Relaxed structures: amorphous SiO2/HfO2 with an oxide layer of 50% Lu and 50% Zr

Each slab has the added oxide between SiO2 below and HfO2 above. Learned potentials melted, quenched and relaxed it. DFT then relaxed only its middle, for up to 12 steps.

A slab (Hf24Lu4O110Si24Zr4), relaxed in r2SCAN:
166
Lattice="10.5 0 0 0 10.5 0 0 0 29" pbc="T T F"
O 7.008 1.477 5.209
O 7.602 4.289 5.242
O 7.91 9.407 5.295
O 3.692 1.853 5.41
O 3.615 4.779 5.51
O 8.846 6.849 5.468
O 2.352 7.379 5.585
O 5.194 10.15 5.613
O 0.074 8.82 5.818
O 2.514 9.981 5.912
Si 6.789 10.482 5.854
Si 7.038 2.917 5.979
Si 9.007 8.393 6.021
Si 7.943 5.652 6.115
Si 3.836 0.393 6.163
Si 3.943 3.288 6.164
Si 2.973 6.073 6.332
Si 1.629 8.667 6.306
O 6.534 6.389 6.427
O 5.534 3.272 6.52
O 8.116 2.613 7.145
O 1.665 5.462 7.084
O 4.109 6.675 7.338
O 2.869 3.189 7.394
O 8.678 5.124 7.479
O 6.96 10.434 7.475
O 8.649 8.45 7.619
O 0.127 3.354 7.697
O 3.984 0.674 7.769
Si 5.672 6.67 7.758
Si 1.584 4.051 7.862
O 1.655 8.47 7.932
Si 9.042 3.619 7.993
Si 7.398 9.168 8.395
O 6.181 8.06 8.454
O 5.913 5.393 8.726
Si 3.474 0.468 9.275
O 2.146 1.396 9.436
O 8.424 3.959 9.529
O 1.81 4.379 9.476
Si 1.611 8.797 9.511
O 5.993 3.065 9.671
O 3.087 9.475 9.736
Si 6.754 4.477 9.795
O 0.472 9.956 9.8
O 7.613 9.47 9.946
O 4.679 0.898 10.239
Si 0.898 0.921 10.376
O 10.286 2.054 10.444
O 1.431 7.578 10.509
Si 5.063 2.354 10.781
Si 2.762 4.497 10.864
O 3.699 3.201 11
Lu 10.167 3.978 11.122
O 6.718 5.129 11.243
O 3.708 5.775 11.242
Si 7.196 8.905 11.431
O 5.952 7.916 11.667
O 1.533 0.727 11.869
O 1.54 4.696 11.925
O 8.502 8.044 11.931
O 5.922 2.181 12.115
O 7.077 10.246 12.317
Lu 2.107 6.951 12.353
Zr 5.471 6.106 12.574
O 9.175 4.269 12.873
Si 6.173 0.879 13.045
O 10.223 9.663 12.976
O 0 6.864 13.062
Si 9.56 8.226 13.131
Si 1.197 10.3 13.124
O 4.709 0.203 13.348
O 2.231 9.06 13.297
O 4.028 7.244 13.601
O 5.015 4.549 13.998
Zr 8.839 5.728 14.02
O 6.958 6.439 14.012
O 6.937 1.367 14.348
Zr 4.144 9.116 14.312
O 1.187 0.683 14.468
O 8.908 7.886 14.573
O 7.306 4.198 15.274
Si 5.628 4.309 15.44
O 5.877 9.264 15.455
Lu 7.179 7.734 15.905
O 9.385 5.309 16.081
O 3.247 9.669 16.124
Lu 7.049 0.561 16.172
Zr 1.836 0.654 16.281
Si 8.474 3.959 16.334
O 2.696 2.329 16.431
O 9.095 2.492 16.387
O 5.371 3.002 16.417
O 5.362 5.593 16.466
O 8.421 9.476 16.531
O 0.288 0.582 17.799
O 5.48 0.583 17.81
Hf 4.111 2.367 17.859
O 8.072 4.205 17.934
O 5.573 7.812 17.901
O 8.16 7.375 17.988
O 0.192 7.645 17.984
O 3.008 7.631 18.009
O 3.313 4.278 18.13
Hf 4.307 6.07 18.137
O 2.97 0.567 18.19
O 0.216 4.087 18.162
Hf 9.431 9.296 18.206
Hf 4.243 9.381 18.195
O 8.185 0.767 18.273
Hf 9.678 5.903 18.342
Hf 9.626 2.3 18.409
O 5.773 2.596 19.378
O 5.801 5.797 19.501
Hf 6.88 7.68 19.535
Hf 6.717 0.74 19.576
Hf 1.797 4.137 19.555
Hf 1.661 7.66 19.556
Hf 1.638 0.586 19.668
Hf 6.979 4.162 19.662
O 0.568 2.29 19.829
O 0.597 5.911 19.798
O 0.523 9.411 19.763
O 5.745 9.455 19.753
O 8.296 9.242 19.929
O 3.081 2.422 19.968
O 8.376 5.837 20.019
O 3.094 5.954 20.019
O 3.097 9.335 19.998
O 8.331 2.528 20.05
O 7.189 0.637 21.68
O 1.939 0.654 21.681
O 1.94 4.148 21.674
O 7.189 4.138 21.675
O 7.189 7.641 21.678
O 1.939 7.656 21.677
O 4.469 0.645 21.873
O 9.719 0.647 21.876
O 4.468 4.145 21.87
O 9.719 4.145 21.876
O 4.468 7.648 21.872
O 9.717 7.65 21.878
Hf 3.353 2.396 22.159
Hf 8.604 2.394 22.162
Hf 3.357 5.897 22.156
Hf 8.607 5.894 22.161
Hf 3.352 9.397 22.163
Hf 8.602 9.397 22.165
Hf 0.689 0.65 23.267
Hf 5.938 0.64 23.265
Hf 0.694 4.148 23.262
Hf 5.941 4.14 23.26
Hf 5.94 7.641 23.263
Hf 0.691 7.651 23.264
O 1.987 2.403 23.636
O 7.234 2.389 23.633
O 1.99 5.9 23.628
O 7.238 5.885 23.633
O 1.985 9.402 23.638
O 7.234 9.386 23.639
O 4.792 2.393 23.687
O 10.044 2.399 23.692
O 4.796 5.894 23.684
O 10.049 5.899 23.687
O 4.791 9.393 23.691
O 10.042 9.402 23.694

A slab (Hf24Lu4O110Si24Zr4), relaxed in r2SCAN:
166
Lattice="10.5 0 0 0 10.5 0 0 0 29" pbc="T T F"
O 0.666 5.363 5.138
O 9.705 2.914 5.22
O 2.442 7.147 5.508
O 10.183 0.298 5.647
O 4.953 0.424 5.579
O 7.594 1.298 5.658
O 0.193 8.203 5.745
O 2.316 9.972 5.745
Si 9.18 1.547 5.997
Si 10.303 4.247 5.954
O 4.221 5.457 5.986
Si 0.956 6.766 5.962
O 5.508 2.968 6.114
O 4.506 8.368 6.207
Si 0.749 9.684 6.21
Si 6.073 1.426 6.261
O 6.653 5.391 6.252
Si 3.874 9.891 6.282
O 9.153 5.271 6.412
Si 3.725 6.947 6.444
Si 5.353 4.503 6.631
O 0.578 3.699 7.275
Si 7.882 5.614 7.257
O 9.308 1.839 7.595
O 0.909 6.389 7.561
O 6.154 0.969 7.827
O 0.769 9.697 7.844
O 3.804 10.355 7.846
O 7.91 7.113 7.908
O 3.369 6.848 8.04
O 5.13 4.514 8.252
Si 10.492 2.656 8.371
O 7.689 4.542 8.478
O 1.204 1.643 8.748
Si 2.011 6.292 8.746
Si 4.909 0.551 8.795
Si 0.769 0.093 9.174
Si 6.334 4.752 9.333
O 2.023 4.878 9.53
Si 7.665 7.294 9.497
O 9.735 0.034 9.719
O 4.582 1.828 9.777
O 9.906 3.294 9.757
O 1.617 7.431 9.774
O 7.259 8.791 9.761
O 6.467 6.262 9.947
O 5.092 9.942 9.956
O 9.011 7.085 10.388
O 1.687 9.96 10.365
O 6.318 3.668 10.473
Si 6.405 9.661 10.83
O 7.335 0.527 10.918
Si 5.037 2.826 10.987
Si 2.306 4.37 11.047
Si 1.729 8.45 10.985
Si 8.924 0.282 11.1
O 3.782 3.823 11.127
Si 10.131 3.037 11.35
O 1.298 3.148 11.546
O 9.681 1.538 11.771
Si 9.409 7.795 11.79
O 0.489 8.01 11.932
O 2.989 8.13 11.925
O 9.009 9.408 12.006
O 2.008 5.511 12.156
O 6.175 8.966 12.235
O 5.522 2.48 12.486
O 9.625 4.013 12.504
O 4.404 6.134 12.836
Si 2.948 6.721 12.85
O 8.748 7.029 13.026
Lu 6.147 7.091 13.432
O 6.669 4.767 13.718
Si 5.67 3.467 13.845
Lu 1.132 3.496 13.964
O 7.894 0.476 14.135
Lu 8.844 5.127 14.159
O 2.18 7.216 14.178
O 4.204 0.359 14.299
O 4.157 3.607 14.413
O 4.751 8.343 14.471
Lu 9.266 9.311 14.46
Zr 6.112 9.993 14.478
O 0.983 10 14.594
O 0.423 5.247 14.748
O 7.32 8.396 14.743
Zr 2.951 9.224 14.827
O 10.12 2.178 14.869
O 6.263 2.421 14.99
O 2.137 2.304 15.309
Hf 4.072 1.914 15.657
Zr 8.223 1.866 15.658
O 8.706 4.074 16.033
O 9.905 7.864 15.974
Hf 0.834 0.915 16.104
Zr 1.021 6.737 16.067
O 9.347 0.062 16.3
O 2.57 8.072 16.432
O 6.127 10.459 16.431
O 2.801 0.125 16.487
O 4.352 2.457 17.492
O 0.613 5.334 17.522
O 0.595 2.465 17.639
O 8.116 2.324 17.671
Hf 9.635 3.881 17.839
O 7.743 7.893 17.805
Hf 9.53 8.98 17.893
O 0.832 7.852 18.043
O 4.462 8.431 18.122
Hf 2.507 9.233 18.191
Hf 6.28 9.385 18.161
O 0.644 10.395 18.161
O 8.197 10.249 18.803
O 5.989 5.755 19.098
O 2.859 0.475 19.243
O 5.806 0.495 19.224
O 9.283 5.37 19.238
O 2.698 5.765 19.25
Hf 1.068 1.594 19.419
Hf 4.338 1.95 19.361
Hf 0.83 6.428 19.413
Hf 7.635 1.578 19.451
Hf 7.693 6.69 19.46
Hf 4.36 6.828 19.458
O 9.613 2.589 19.81
O 9.555 7.999 19.823
O 2.517 2.886 19.916
O 6.115 2.884 19.939
O 2.556 8.191 19.941
O 6.194 8.173 19.967
O 7.829 1.657 21.55
O 0.837 6.906 21.537
O 4.331 6.904 21.548
O 7.83 6.906 21.541
O 0.828 1.655 21.555
O 4.331 1.653 21.55
O 0.836 4.181 21.739
O 4.333 4.18 21.74
O 7.834 4.184 21.738
O 0.834 9.435 21.734
O 4.335 9.431 21.747
O 7.832 9.434 21.741
Hf 2.584 3.065 22.034
Hf 6.084 3.067 22.029
Hf 9.582 3.069 22.035
Hf 2.583 8.318 22.026
Hf 6.084 8.318 22.031
Hf 9.583 8.321 22.02
Hf 0.832 0.4 23.135
Hf 4.334 0.403 23.136
Hf 7.833 0.405 23.134
Hf 0.836 5.657 23.123
Hf 4.335 5.651 23.131
Hf 7.835 5.656 23.126
O 2.583 1.697 23.51
O 6.081 1.698 23.505
O 9.577 1.701 23.512
O 2.578 6.949 23.501
O 6.087 6.946 23.503
O 9.585 6.952 23.491
O 2.586 4.507 23.555
O 6.085 4.505 23.554
O 9.585 4.512 23.553
O 2.58 9.755 23.554
O 6.086 9.755 23.562
O 9.585 9.757 23.551

A slab (Hf24Lu4O110Si24Zr4), relaxed in r2SCAN:
166
Lattice="10.5 0 0 0 10.5 0 0 0 29" pbc="T T F"
O 9.567 7.525 5.114
O 6.724 8.22 5.093
O 1.742 6.793 5.57
O 4.538 7.1 5.614
Si 8.147 7.855 5.882
Si 5.357 8.448 6.031
Si 0.199 6.823 6.092
O 7.968 3.675 6.263
O 10.166 5.298 6.342
Si 3.17 6.574 6.342
O 4.016 9.436 6.373
O 5.403 3.307 6.543
O 6.979 1.038 6.555
O 3.407 5.007 6.594
O 7.877 6.436 6.727
O 8.493 9.266 6.664
Si 6.842 2.643 6.891
Si 8.683 5.002 6.948
O 6.141 8.973 7.388
Si 7.304 10.127 7.376
Si 4.506 4.257 7.509
O 0.11 7.643 7.494
O 3.148 7.397 7.747
Si 3.329 9.028 7.822
O 1.824 9.548 8.071
O 5.345 5.358 8.423
O 6.963 2.756 8.501
O 3.683 3.305 8.521
O 8.854 4.557 8.522
Si 0.592 8.653 8.658
O 7.638 0.006 8.902
O 9.391 1.949 9.148
O 4.172 9.455 9.137
O 10.077 9.801 9.142
Si 8.321 3.2 9.296
Si 9.026 0.394 9.61
Si 5.538 5.72 10.018
O 1.118 7.893 9.969
Si 3.302 3.758 10.056
O 1.838 4.51 10.154
O 4.953 7.196 10.247
Si 4.576 8.721 10.516
O 7.043 5.68 10.642
O 4.479 4.691 10.704
O 7.979 3.301 10.863
O 9.869 5.706 10.851
O 8.24 7.883 10.92
O 3.377 2.41 10.958
O 5.909 9.443 11.119
O 8.569 10.459 11.112
Si 0.882 5.235 11.3
Si 8.401 6.308 11.398
Si 1.697 8.06 11.47
O 3.217 8.748 11.478
Si 7.519 9.236 11.472
O 1.759 6.496 11.932
O 9.62 2.079 12.347
Si 8.059 2.596 12.341
Si 3.171 2.095 12.508
O 0.815 8.915 12.508
O 1.68 1.395 12.579
O 6.915 1.528 12.572
O 0.883 4.291 12.593
O 8.491 6.222 13.011
O 7.492 9.195 13.074
O 4.024 0.975 13.312
Si 0.324 1.897 13.359
O 3.333 3.363 13.525
O 8.034 3.647 13.568
Lu 6.053 0.228 13.907
Lu 2.227 9.904 13.936
Lu 9.423 9.151 14.076
O 0.011 0.553 14.273
Zr 2 4.899 14.276
O 4.11 9.02 14.389
O 0.751 2.883 14.582
O 3.246 6.463 14.601
Zr 8.725 4.988 14.756
O 0.294 5.651 15.136
O 0.77 8.644 15.217
O 7.681 10.395 15.271
O 5.739 2.075 15.413
Zr 3.821 2.311 15.4
Si 4.01 7.71 15.356
O 8.846 7.54 15.522
O 2.445 0.852 15.566
O 5.539 7.484 15.874
O 2.8 4.026 15.993
O 7.13 5.231 16.02
Zr 0.603 1.521 16.231
O 9.3 3.503 16.279
Hf 0.215 7.236 16.442
Hf 7.237 7.162 16.722
O 3.095 8.053 16.666
Si 8.079 0.159 16.784
O 9.649 0.41 16.845
Lu 6.299 3.365 17.26
O 4.201 2.522 17.538
O 7.858 9.215 17.555
O 7.433 1.348 17.698
O 9.022 6.144 17.683
O 1.065 2.86 17.774
O 1.408 0.352 17.914
O 1.112 5.499 17.914
Hf 9.898 4.103 18.039
O 4.584 5.142 17.99
Hf 2.848 4.043 18.125
O 4.386 10.285 18.131
O 0.766 8.145 18.177
Hf 2.689 9.276 18.208
O 7.912 3.962 18.715
O 6.685 7.319 18.786
Hf 4.407 1.261 19.414
Hf 1.073 1.428 19.535
O 5.98 2.516 19.535
O 9.793 2.496 19.477
Hf 4.55 6.361 19.538
O 2.965 7.712 19.519
O 2.761 2.552 19.635
Hf 8.038 5.907 19.586
Hf 0.963 6.718 19.573
Hf 8.086 9.1 19.555
Hf 7.847 1.857 19.683
O 9.337 7.614 19.887
O 2.788 5.238 19.961
O 9.95 5.159 20.044
O 9.444 10.48 19.985
O 6.541 10.412 20.076
O 2.65 10.486 20.098
O 6.177 5.295 20.188
O 0.984 1.169 21.706
O 4.495 1.171 21.703
O 7.989 1.176 21.703
O 0.992 6.419 21.698
O 4.487 6.421 21.7
O 7.988 6.424 21.697
O 0.99 3.889 21.894
O 4.489 3.892 21.89
O 7.989 3.897 21.898
O 0.987 9.142 21.895
O 4.488 9.143 21.899
O 7.988 9.147 21.894
Hf 2.739 5.008 22.181
Hf 6.238 5.01 22.18
Hf 9.74 5.008 22.18
Hf 2.738 10.256 22.186
Hf 6.238 10.262 22.188
Hf 9.738 10.262 22.187
Hf 0.988 2.423 23.288
Hf 4.489 2.424 23.285
Hf 7.988 2.424 23.289
Hf 0.987 7.669 23.284
Hf 4.487 7.671 23.287
Hf 7.987 7.674 23.282
O 2.74 1.127 23.655
O 6.242 1.129 23.663
O 9.736 1.128 23.663
O 2.739 3.569 23.711
O 6.236 3.572 23.709
O 9.739 3.571 23.712
O 2.738 6.375 23.656
O 6.237 6.378 23.655
O 9.74 6.378 23.652
O 2.735 8.818 23.714
O 6.238 8.82 23.712
O 9.736 8.819 23.711

A slab (Hf24Lu4O110Si24Zr4), relaxed in r2SCAN:
166
Lattice="10.5 0 0 0 10.5 0 0 0 29" pbc="T T F"
O 8.241 4.316 5.122
O 0.232 5.026 5.242
O 5.349 4.508 5.255
O 10.277 2.437 5.644
O 2.716 5.594 5.655
O 0.695 7.567 5.712
Si 9.689 3.949 5.828
Si 6.854 4.629 5.937
O 0.072 10.287 5.89
O 8.18 1.117 6.084
Si 1.188 6.043 6.059
O 2.595 9.152 6.071
Si 3.985 4.705 6.181
O 5.634 1.477 6.304
Si 9.772 1.103 6.442
O 3.477 3.138 6.419
O 6.851 6.189 6.447
Si 0.996 9.025 6.378
O 5.046 8.304 6.883
Si 7.044 1.832 6.999
Si 4.295 1.884 7.116
O 6.988 3.467 7.088
Si 3.743 9.258 7.22
O 3.729 0.395 7.434
O 4.532 5.652 7.431
Si 5.669 6.847 7.386
O 9.613 4.097 7.455
O 0.929 5.877 7.67
O 0.747 9.041 7.989
O 9.845 1.242 8.094
O 7.288 1.22 8.495
O 4.702 2.615 8.501
Si 10.188 5.199 8.493
O 3.22 8.6 8.613
O 8.946 6.193 8.778
O 6.398 7.083 8.811
O 8.372 9.097 8.778
Si 8.624 0.329 8.977
Si 7.945 7.507 9.232
Si 1.777 9.008 9.252
O 2.591 3.286 9.833
O 1.735 0.018 9.881
O 0.264 4.569 9.863
Si 4.116 2.706 9.969
O 8.902 0.531 10.536
O 4.048 1.18 10.508
O 1.627 8.032 10.55
Si 1.625 4.29 10.668
O 7.745 7.431 10.831
O 5.041 3.512 11.039
Si 2.748 0.432 11.063
O 2.497 5.624 11.143
O 3.333 9.584 11.739
Si 2.444 8.242 11.968
O 2.075 1.328 12.231
O 6.518 1.536 12.206
O 1.445 3.849 12.254
Si 5.625 2.871 12.419
Si 7.617 7.759 12.388
Zr 8.543 1.013 12.466
O 3.515 7.311 12.729
Si 2.368 5.197 12.753
O 9.183 7.678 12.815
O 6.9 9.143 12.756
O 9.471 2.549 12.945
O 1.265 8.469 13.059
O 6.494 3.94 13.235
O 4.408 2.188 13.323
O 6.804 6.54 13.258
Si 10.237 8.657 13.523
O 9.855 10.212 13.466
Si 2.848 1.693 13.611
O 3.725 4.847 13.567
O 1.246 5.917 13.681
Lu 5.774 0.127 13.883
Si 7.147 5.096 14.169
O 3.132 0.276 14.336
Hf 4.718 6.816 14.285
O 7.646 0.726 14.516
O 2.108 2.724 14.586
Lu 10.366 3.449 14.582
O 8.641 4.794 14.625
O 10.158 8.304 15.121
O 4.935 8.683 15.052
O 6.018 5.412 15.361
O 3.276 6.368 15.509
Zr 1.239 6.836 15.475
Lu 3.22 4.166 15.742
Lu 9.213 10.427 15.651
O 5.195 1.013 15.899
O 10.394 1.67 15.975
Zr 3.595 9.914 16.049
O 1.036 4.904 16.056
O 2.012 8.623 16.169
O 4.604 3.743 17.389
O 7.447 10.184 17.405
O 2.263 0.128 17.591
Hf 6.178 1.378 17.634
O 2.124 3.245 17.616
O 7.169 3.16 17.594
O 7.453 6.853 17.599
O 10.258 6.887 17.606
O 4.934 6.851 17.72
O 10.181 10.148 17.684
Zr 6.222 5.095 17.789
O 2.123 6.715 17.841
O 4.794 9.95 17.793
Hf 0.782 1.661 17.855
O 10.061 3.401 17.922
Hf 6.246 8.435 18.105
Hf 1.073 8.561 18.069
Hf 0.944 5.006 18.154
Hf 8.868 6.787 19.149
Hf 8.6 3.199 19.225
Hf 3.579 3.319 19.167
Hf 3.632 6.767 19.244
Hf 8.827 10.258 19.239
O 7.632 1.388 19.331
O 7.699 5.026 19.282
Hf 3.485 10.487 19.311
O 4.963 1.592 19.36
O 2.534 8.654 19.411
O 2.464 4.971 19.538
O 7.724 8.544 19.486
O 10.172 1.459 19.609
O 2.389 1.648 19.563
O 5.029 5.029 19.613
O 10.2 5.208 19.728
O 10.257 8.518 19.689
O 5.065 8.412 19.753
O 3.854 3.295 21.337
O 9.103 3.289 21.337
O 3.853 6.79 21.337
O 9.102 6.792 21.337
O 3.852 10.289 21.335
O 9.102 10.291 21.338
O 1.133 3.29 21.533
O 6.382 3.29 21.535
O 1.131 6.786 21.534
O 6.381 6.792 21.532
O 1.129 10.289 21.533
O 6.383 10.291 21.534
Hf 0.018 1.54 21.819
Hf 5.27 1.54 21.817
Hf 0.018 5.038 21.82
Hf 5.268 5.041 21.82
Hf 0.017 8.537 21.819
Hf 5.268 8.541 21.819
Hf 2.606 3.289 22.923
Hf 7.855 3.29 22.924
Hf 2.605 6.787 22.923
Hf 7.854 6.79 22.922
Hf 2.604 10.288 22.92
Hf 7.856 10.29 22.924
O 1.461 1.54 23.346
O 3.902 1.541 23.288
O 6.71 1.54 23.349
O 9.152 1.543 23.295
O 1.459 5.038 23.349
O 3.902 5.043 23.295
O 6.708 5.042 23.347
O 9.149 5.041 23.292
O 1.461 8.538 23.343
O 3.903 8.54 23.294
O 6.711 8.543 23.346
O 9.153 8.54 23.295

A slab (Hf24Lu4O110Si24Zr4), relaxed in r2SCAN:
166
Lattice="10.5 0 0 0 10.5 0 0 0 29" pbc="T T F"
O 6.974 1.133 5.175
O 1.548 0.157 5.399
O 4.211 0.313 5.356
O 9.504 0.503 5.365
O 8.792 3.213 5.365
Si 8.408 1.641 5.764
O 10.424 8.464 5.893
Si 5.689 0.572 6.026
O 9.564 5.928 6.013
Si 2.854 0.858 6.072
O 3.076 2.492 6.147
Si 0.152 10.073 6.059
Si 8.686 4.574 6.31
O 7.142 5.053 6.292
O 6.045 9.573 6.52
Si 9.586 7.378 6.79
O 4.683 4.481 6.909
O 8.088 7.968 6.89
O 5.433 1.809 7.062
Si 4.251 2.934 7.208
O 8.391 1.663 7.399
Si 5.97 5.375 7.356
O 5.741 6.997 7.435
Si 6.633 8.383 7.433
O 2.651 0.529 7.682
O 0.504 2.255 7.737
O 0.215 10.229 7.694
O 9.149 4.119 7.804
Si 9.465 2.589 8.201
Si 1.196 0.878 8.316
O 10.138 7.206 8.324
O 3.826 2.789 8.748
O 6.43 4.784 8.791
O 6.766 9.087 8.875
O 2.213 7.947 9.264
Si 0.6 7.626 9.525
O 9.316 2.178 9.741
O 1.25 0.767 9.888
O 2.633 4.667 10.006
Si 3.588 3.35 10.25
Si 6.404 4.569 10.391
O 0.572 6.274 10.422
O 4.722 8.485 10.369
O 0.061 8.9 10.368
Si 6.245 9.098 10.433
Si 3.152 8.251 10.598
O 5.034 3.845 10.799
O 7.654 3.704 10.934
Si 1.904 5.635 11.034
Si 0.975 10.109 10.984
Si 8.828 2.634 11.2
O 6.446 5.948 11.19
O 6.181 -0.001 11.26
O 7.319 8.289 11.337
O 2.924 2.478 11.4
O 2.446 9.49 11.358
O 2.917 6.874 11.483
O 10.076 3.224 12.033
O 8.209 1.408 12.091
Si 7.37 6.879 12.133
O 0.238 0.339 12.18
O 8.843 6.315 12.346
Si 6.696 0.902 12.525
O 1.527 5.022 12.49
O 5.615 2.04 12.758
Lu 1.543 2.373 12.974
O 4.422 5.371 13.339
Zr 9.819 4.871 13.382
O 6.637 7.087 13.574
Zr 2.74 6.206 13.826
Zr 4.918 3.535 13.901
Lu 9.547 10.49 13.919
O 7.137 0.254 14.012
O 2.863 8.083 14.072
O 8.304 4.135 14.25
O 1.229 0.718 14.37
O 3.135 3.098 14.504
O 0.596 3.585 14.55
O 0.106 6.229 14.772
O 9.538 8.647 14.78
Si 6.522 6.734 15.131
O 6.171 2.75 15.299
Si 9.622 7.261 15.574
O 5.914 5.272 15.664
O 8.069 6.614 15.723
O 4.394 0.317 15.766
O 2.868 5.668 15.78
O 5.373 7.638 15.82
Lu 3.58 8.787 15.824
Hf 6.29 0.878 15.915
Si 1.145 0.668 15.958
O 10.013 0.589 16.11
Hf 1.666 3.971 16.153
Lu 7.684 4.034 16.225
O 1.881 1.955 16.707
O 2.005 10.005 16.691
O 7.263 9.832 17.019
O 7.825 2.062 17.143
O 10.12 7.295 17.135
O 0.007 4.017 17.348
Zr 4.551 5.933 17.293
Hf 3.549 0.988 17.587
O 5.335 1.775 17.641
O 3.268 4.122 17.685
O 3.331 7.525 17.732
Hf 8.849 0.466 17.788
O 6.37 7.084 18.145
O 4.624 9.809 18.196
O 6.695 4.355 18.295
O 9.937 9.454 18.736
O 10.192 1.523 18.918
Hf 6.546 9.09 18.92
Hf 10.163 7.225 19.065
O 2.42 0.198 19.203
Hf 6.566 2.442 19.151
O 7.332 0.449 19.296
Hf 10.194 3.821 19.301
O 8.953 5.573 19.308
Hf 3.281 8.763 19.32
O 1.138 5.618 19.384
O 4.601 5.655 19.386
Hf 2.893 4.557 19.593
Hf 6.91 5.893 19.594
Hf 0.538 0.056 19.896
O 8.153 7.901 19.89
O 4.845 2.866 20.032
O 1.504 3.046 20.015
O 8.395 3.021 20.01
O 1.338 8.327 19.979
O 5.037 8.251 20.081
O 3.173 4.271 21.629
O 6.685 4.268 21.632
O 10.181 4.27 21.632
O 3.177 9.518 21.624
O 6.685 9.518 21.626
O 10.18 9.519 21.625
O 3.176 1.741 21.824
O 6.681 1.741 21.821
O 10.178 1.742 21.827
O 3.179 6.99 21.825
O 6.678 6.989 21.821
O 10.177 6.989 21.825
Hf 1.427 2.857 22.116
Hf 4.928 2.855 22.108
Hf 8.43 2.859 22.114
Hf 1.427 8.104 22.107
Hf 4.929 8.105 22.109
Hf 8.428 8.107 22.107
Hf 3.177 0.266 23.211
Hf 6.68 0.27 23.211
Hf 10.178 0.266 23.212
Hf 3.177 5.519 23.216
Hf 6.678 5.521 23.215
Hf 10.177 5.519 23.218
O 1.427 1.412 23.642
O 4.929 1.414 23.634
O 8.428 1.416 23.641
O 1.43 4.223 23.592
O 4.925 4.224 23.58
O 8.433 4.224 23.59
O 1.427 6.666 23.639
O 4.929 6.666 23.642
O 8.424 6.668 23.639
O 1.43 9.47 23.581
O 4.929 9.473 23.58
O 8.431 9.473 23.582
